Relaxed structures from a DFT study of the bcc Mo(110) / 45.5 O atoms per nm² / hcp Ru(0001) junction

They can include metastable forms and reference structures, such as a clean host or a free molecule. Learned potentials proposed many of the starting structures, and made any amorphous part.

One of the parted halves (O2Ru75), relaxed in r2SCAN with the first 30 atoms held:
77
Lattice="8.1495 0 0 1.4341 11.8579 0 0 0 42" pbc="T T F"
Ru 2.597 1.658 32.187
Ru 5.314 1.658 32.187
Ru 8.03 1.658 32.187
Ru 1.254 4.03 32.187
Ru 3.971 4.03 32.187
Ru 6.687 4.03 32.187
Ru 2.628 6.401 32.187
Ru 5.344 6.401 32.187
Ru 8.061 6.401 32.187
Ru 1.284 8.773 32.187
Ru 4.001 8.773 32.187
Ru 6.717 8.773 32.187
Ru 2.658 11.144 32.187
Ru 5.374 11.144 32.187
Ru 8.091 11.144 32.187
Ru 2.585 0.08 34.308
Ru 5.301 0.08 34.308
Ru 8.018 0.08 34.308
Ru 1.242 2.452 34.308
Ru 3.958 2.452 34.308
Ru 6.675 2.452 34.308
Ru 2.615 4.823 34.308
Ru 5.332 4.823 34.308
Ru 8.048 4.823 34.308
Ru 1.272 7.195 34.308
Ru 3.988 7.195 34.308
Ru 6.705 7.195 34.308
Ru 2.645 9.566 34.308
Ru 5.362 9.566 34.308
Ru 8.078 9.566 34.308
O 5.336 8.01 24.531
O 2.591 1.635 24.776
Ru 1.154 2.506 25.828
Ru 4.03 2.504 25.835
Ru 4.024 7.161 25.805
Ru 6.688 7.246 25.826
Ru 5.356 9.585 25.793
Ru 4.011 11.806 25.825
Ru 5.343 0.022 25.911
Ru 7.963 0.042 25.912
Ru 6.671 2.451 25.882
Ru 5.313 4.746 25.882
Ru 8.061 4.817 25.892
Ru 2.639 4.939 25.9
Ru 1.243 7.178 25.904
Ru 2.593 9.623 25.886
Ru 8.126 9.586 25.894
Ru 5.303 1.66 27.914
Ru 8.043 1.676 27.916
Ru 1.255 4.018 27.908
Ru 3.968 4.023 27.912
Ru 6.69 4.027 27.934
Ru 5.346 6.397 27.919
Ru 8.068 6.403 27.942
Ru 1.285 8.758 27.929
Ru 4 8.775 27.931
Ru 6.716 8.774 27.93
Ru 8.081 11.138 27.94
Ru 2.673 11.15 27.918
Ru 5.365 11.163 27.936
Ru 2.587 1.654 27.978
Ru 2.617 6.409 27.95
Ru 5.359 9.577 30.048
Ru 2.583 0.079 30.074
Ru 5.303 0.08 30.092
Ru 8.013 0.083 30.083
Ru 6.674 2.449 30.059
Ru 1.241 2.454 30.073
Ru 3.954 2.452 30.066
Ru 2.615 4.827 30.081
Ru 5.328 4.819 30.061
Ru 8.047 4.819 30.067
Ru 1.269 7.2 30.083
Ru 3.989 7.194 30.053
Ru 6.703 7.191 30.054
Ru 2.642 9.567 30.067
Ru 8.08 9.565 30.071

One of the parted halves (Mo28O32Ru75, net moment 0.6 μB), relaxed in r2SCAN with the first 30 atoms held:
135
Lattice="8.1495 0 0 1.4341 11.8579 0 0 0 42" pbc="T T F"
Ru 2.597 1.658 32.187
Ru 5.314 1.658 32.187
Ru 8.03 1.658 32.187
Ru 1.254 4.03 32.187
Ru 3.971 4.03 32.187
Ru 6.687 4.03 32.187
Ru 2.628 6.401 32.187
Ru 5.344 6.401 32.187
Ru 8.061 6.401 32.187
Ru 1.284 8.773 32.187
Ru 4.001 8.773 32.187
Ru 6.717 8.773 32.187
Ru 2.658 11.144 32.187
Ru 5.374 11.144 32.187
Ru 8.091 11.144 32.187
Ru 2.585 0.08 34.308
Ru 5.301 0.08 34.308
Ru 8.018 0.08 34.308
Ru 1.242 2.452 34.308
Ru 3.958 2.452 34.308
Ru 6.675 2.452 34.308
Ru 2.615 4.823 34.308
Ru 5.332 4.823 34.308
Ru 8.048 4.823 34.308
Ru 1.272 7.195 34.308
Ru 3.988 7.195 34.308
Ru 6.705 7.195 34.308
Ru 2.645 9.566 34.308
Ru 5.362 9.566 34.308
Ru 8.078 9.566 34.308
O 2.3 6.47 16.976
O 0.345 2.429 17.214
O 3.945 0.894 17.737
O 5.865 2.876 17.664
O 4.805 7.354 17.922
Mo 3.138 6.439 18.411
Mo 7.563 2.068 18.555
O 4.19 4.782 18.578
Mo 3.979 2.712 18.67
Mo 6.008 4.039 19.204
Mo 6.024 7.915 19.215
Mo 5.644 11.783 19.218
O 6.318 0.631 19.338
O 1.417 10.241 19.437
O 8.05 7.964 19.54
O 6.672 10.096 19.522
O 0.889 1.039 19.607
O 2.367 3.237 19.585
O 1.558 5.738 19.593
O 6.507 5.952 19.696
O 2.884 7.925 19.704
O 4.192 10.44 19.777
O 7.85 3.475 19.918
Mo 5.217 1.884 20.621
Mo 2.584 1.567 20.685
Mo 4.472 8.61 20.65
Mo 8.171 10.877 20.691
Mo 2.621 11.309 20.689
Mo 1.215 4.295 20.785
Mo 8.158 6.465 20.829
Mo 1.245 8.714 20.825
O 2.686 9.65 22.09
O 5.357 0.031 22.231
O 8.019 0.037 22.183
O 2.567 0.084 22.226
O 3.928 2.444 22.179
O 4.065 7.262 22.227
O 8.111 9.532 22.223
O 6.612 2.427 22.276
O 1.23 2.514 22.258
O 2.55 4.833 22.27
O 5.331 4.827 22.333
O 8.055 4.88 22.281
O 1.303 7.211 22.262
O 6.815 7.181 22.315
O 5.401 9.499 22.284
Mo 8.009 1.646 23.582
Mo 6.67 4.03 23.604
Mo 3.957 4.051 23.584
Mo 5.369 6.407 23.575
Mo 2.645 6.474 23.603
Mo 6.783 8.773 23.631
Mo 5.382 11.115 23.59
Mo 5.313 1.621 23.652
Mo 2.576 1.651 23.673
Mo 1.255 4.056 23.725
Mo 3.972 8.786 23.651
Mo 2.625 11.082 23.686
Mo 8.138 11.068 23.683
Mo 8.123 6.48 23.755
Ru 2.586 0.083 25.771
Ru 5.302 0.075 25.773
Ru 8.012 0.082 25.789
Ru 1.228 2.434 25.781
Ru 3.949 2.457 25.767
Ru 6.673 2.452 25.757
Ru 2.63 4.838 25.774
Ru 5.325 4.824 25.751
Ru 8.027 4.815 25.809
Ru 1.297 7.249 25.817
Ru 3.991 7.197 25.785
Ru 6.703 7.209 25.81
Ru 2.611 9.544 25.809
Ru 8.105 9.543 25.828
Ru 5.366 9.572 25.764
Ru 2.598 1.656 27.967
Ru 5.312 1.655 27.969
Ru 8.025 1.662 27.972
Ru 1.258 4.029 27.971
Ru 3.972 4.028 27.972
Ru 6.681 4.024 27.974
Ru 2.625 6.399 27.965
Ru 5.344 6.392 27.964
Ru 8.073 6.402 27.967
Ru 1.287 8.772 27.997
Ru 3.999 8.781 27.959
Ru 6.72 8.783 27.965
Ru 2.664 11.137 27.959
Ru 5.374 11.144 27.963
Ru 8.085 11.137 27.964
Ru 2.583 0.078 30.074
Ru 5.299 0.079 30.076
Ru 8.018 0.08 30.067
Ru 1.24 2.448 30.076
Ru 6.673 2.448 30.077
Ru 3.956 2.452 30.075
Ru 2.615 4.825 30.076
Ru 5.331 4.825 30.076
Ru 8.046 4.823 30.075
Ru 1.273 7.191 30.084
Ru 3.991 7.195 30.067
Ru 6.702 7.194 30.068
Ru 2.648 9.569 30.082
Ru 5.361 9.564 30.071
Ru 8.077 9.569 30.084
